Relaxed surfaces of Tb15P14 (I4/m)

Miller indices refer to the conventional cell with roughly a = 9.0 Å, c = 17.1 Å. A slab's termination, or an adsorbate's site, needn't be the most stable one. Unless it was free, the lattice is the bulk crystal's, which may come from another functional.

A (001) slab (14 P and 15 Tb atoms), relaxed in r2SCAN with the first 10 atoms held:
29
Lattice="8.9911 0 0 0 8.9911 0 0 0 21.0812" pbc="T T F"
P 0 0 10.537
Tb 6.286 0.91 10.532
P 3.602 1.812 10.515
Tb 0.91 2.705 10.532
P 7.179 3.602 10.515
P 1.812 5.389 10.515
Tb 8.081 6.286 10.532
P 5.389 7.179 10.515
Tb 2.705 8.081 10.532
Tb 4.496 4.496 10.615
P 6.28 0.93 7.617
P 0.93 2.711 7.617
P 8.061 6.28 7.617
P 2.711 8.061 7.617
Tb 0 0 7.809
Tb 3.557 1.694 7.801
Tb 7.298 3.557 7.801
Tb 1.694 5.434 7.801
Tb 5.434 7.298 7.801
Tb 0 0 13.281
Tb 3.593 1.789 13.284
Tb 7.202 3.593 13.284
Tb 1.789 5.398 13.284
Tb 5.398 7.202 13.284
P 6.292 0.899 13.397
P 0.899 2.699 13.397
P 4.496 4.496 13.393
P 8.092 6.292 13.397
P 2.699 8.092 13.397

A (001) slab with H added as an adsorbate (1 H, 14 P and 15 Tb atoms), relaxed in r2SCAN with the first 20 atoms held:
30
Lattice="8.9911 0 0 0 8.9911 0 0 0 21.0812" pbc="T T F"
P 6.292 0.899 6.435
P 0.899 2.699 6.435
P 4.496 4.496 6.438
P 8.092 6.292 6.435
P 2.699 8.092 6.435
Tb 3.593 1.789 6.547
Tb 7.202 3.593 6.547
Tb 1.789 5.398 6.547
Tb 5.398 7.202 6.547
Tb 0 0 6.55
Tb 4.496 4.496 9.216
P 0 0 9.294
Tb 6.286 0.91 9.299
P 3.602 1.812 9.317
Tb 0.91 2.705 9.299
P 7.179 3.602 9.317
P 1.812 5.389 9.317
Tb 8.081 6.286 9.299
P 5.389 7.179 9.317
Tb 2.705 8.081 9.299
H 4.665 4.145 11.737
Tb 0.007 0.026 12.024
Tb 3.571 1.732 11.998
Tb 7.262 3.569 11.996
Tb 1.608 5.462 12.013
Tb 5.439 7.379 12.012
P 6.287 0.959 12.229
P 0.941 2.735 12.23
P 8.014 6.297 12.235
P 2.714 8.051 12.238

A (001) slab with H added as an adsorbate (1 H, 14 P and 15 Tb atoms), relaxed in r2SCAN with the first 20 atoms held:
30
Lattice="8.9911 0 0 0 8.9911 0 0 0 21.0812" pbc="T T F"
P 6.292 0.899 6.435
P 0.899 2.699 6.435
P 4.496 4.496 6.438
P 8.092 6.292 6.435
P 2.699 8.092 6.435
Tb 3.593 1.789 6.547
Tb 7.202 3.593 6.547
Tb 1.789 5.398 6.547
Tb 5.398 7.202 6.547
Tb 0 0 6.55
Tb 4.496 4.496 9.216
P 0 0 9.294
Tb 6.286 0.91 9.299
P 3.602 1.812 9.317
Tb 0.91 2.705 9.299
P 7.179 3.602 9.317
P 1.812 5.389 9.317
Tb 8.081 6.286 9.299
P 5.389 7.179 9.317
Tb 2.705 8.081 9.299
H 4.496 4.496 11.754
Tb 0 0 12.023
Tb 3.555 1.673 12.004
Tb 7.318 3.555 12.004
Tb 1.673 5.436 12.004
Tb 5.436 7.318 12.004
P 6.277 0.95 12.232
P 0.95 2.714 12.232
P 8.041 6.277 12.232
P 2.714 8.041 12.232

A (001) slab with CO added as an adsorbate (1 C, 1 O, 14 P and 15 Tb atoms), relaxed in r2SCAN with the first 20 atoms held:
31
Lattice="8.9911 0 0 0 8.9911 0 0 0 21.0812" pbc="T T F"
P 6.292 0.899 6.435
P 0.899 2.699 6.435
P 4.496 4.496 6.438
P 8.092 6.292 6.435
P 2.699 8.092 6.435
Tb 3.593 1.789 6.547
Tb 7.202 3.593 6.547
Tb 1.789 5.398 6.547
Tb 5.398 7.202 6.547
Tb 0 0 6.55
Tb 4.496 4.496 9.216
P 0 0 9.294
Tb 6.286 0.91 9.299
P 3.602 1.812 9.317
Tb 0.91 2.705 9.299
P 7.179 3.602 9.317
P 1.812 5.389 9.317
Tb 8.081 6.286 9.299
P 5.389 7.179 9.317
Tb 2.705 8.081 9.299
C 4.457 4.58 11.713
Tb 3.583 1.81 12.004
Tb 7.199 3.607 12.011
Tb 1.91 5.385 12.035
Tb 5.346 7.07 12.037
Tb 8.963 8.985 12.048
P 2.681 8.153 12.127
P 6.254 0.941 12.205
P 0.893 2.727 12.182
P 8.083 6.282 12.207
O 4.152 5.177 12.867

A (001) slab with CO added as an adsorbate (1 C, 1 O, 14 P and 15 Tb atoms), relaxed in r2SCAN with the first 20 atoms held:
31
Lattice="8.9911 0 0 0 8.9911 0 0 0 21.0812" pbc="T T F"
P 6.292 0.899 6.435
P 0.899 2.699 6.435
P 4.496 4.496 6.438
P 8.092 6.292 6.435
P 2.699 8.092 6.435
Tb 3.593 1.789 6.547
Tb 7.202 3.593 6.547
Tb 1.789 5.398 6.547
Tb 5.398 7.202 6.547
Tb 0 0 6.55
Tb 4.496 4.496 9.216
P 0 0 9.294
Tb 6.286 0.91 9.299
P 3.602 1.812 9.317
Tb 0.91 2.705 9.299
P 7.179 3.602 9.317
P 1.812 5.389 9.317
Tb 8.081 6.286 9.299
P 5.389 7.179 9.317
Tb 2.705 8.081 9.299
Tb 3.644 1.931 12.035
Tb 7.325 3.512 12.037
C 4.015 4.636 11.953
Tb 1.832 5.409 12.017
Tb 5.339 7.211 12.04
O 5.095 3.921 12.083
Tb 0.02 8.962 12.051
P 6.294 0.834 12.165
P 0.943 2.669 12.194
P 7.999 6.251 12.189
P 2.696 8.148 12.184

A (001) slab (14 P and 15 Tb atoms), relaxed in HSE06+D4 with the first 20 atoms held:
29
Lattice="8.9911 0 0 0 8.9911 0 0 0 21.0812" pbc="T T F"
P 6.292 0.899 6.435
P 0.899 2.699 6.435
P 4.496 4.496 6.438
P 8.092 6.292 6.435
P 2.699 8.092 6.435
Tb 3.593 1.789 6.547
Tb 7.202 3.593 6.547
Tb 1.789 5.398 6.547
Tb 5.398 7.202 6.547
Tb 0 0 6.55
Tb 4.496 4.496 9.216
P 0 0 9.294
Tb 6.286 0.91 9.299
P 3.602 1.812 9.317
Tb 0.91 2.705 9.299
P 7.179 3.602 9.317
P 1.812 5.389 9.317
Tb 8.081 6.286 9.299
P 5.389 7.179 9.317
Tb 2.705 8.081 9.299
Tb 0 0 12.003
Tb 3.563 1.713 12.014
Tb 7.278 3.563 12.014
Tb 1.713 5.429 12.014
Tb 5.429 7.278 12.014
P 6.283 0.919 12.179
P 0.919 2.708 12.179
P 8.072 6.283 12.179
P 2.708 8.072 12.179

A (001) slab with H added as an adsorbate (1 H, 14 P and 15 Tb atoms), relaxed in HSE06+D4 with the first 20 atoms held:
30
Lattice="8.9911 0 0 0 8.9911 0 0 0 21.0812" pbc="T T F"
P 6.292 0.899 6.435
P 0.899 2.699 6.435
P 4.496 4.496 6.438
P 8.092 6.292 6.435
P 2.699 8.092 6.435
Tb 3.593 1.789 6.547
Tb 7.202 3.593 6.547
Tb 1.789 5.398 6.547
Tb 5.398 7.202 6.547
Tb 0 0 6.55
Tb 4.496 4.496 9.216
P 0 0 9.294
Tb 6.286 0.91 9.299
P 3.602 1.812 9.317
Tb 0.91 2.705 9.299
P 7.179 3.602 9.317
P 1.812 5.389 9.317
Tb 8.081 6.286 9.299
P 5.389 7.179 9.317
Tb 2.705 8.081 9.299
H 4.496 4.496 11.815
Tb 0 0 11.999
Tb 3.553 1.676 11.987
Tb 7.315 3.553 11.987
Tb 1.676 5.438 11.987
Tb 5.438 7.315 11.987
P 6.276 0.946 12.195
P 0.946 2.715 12.195
P 8.045 6.276 12.195
P 2.715 8.045 12.195
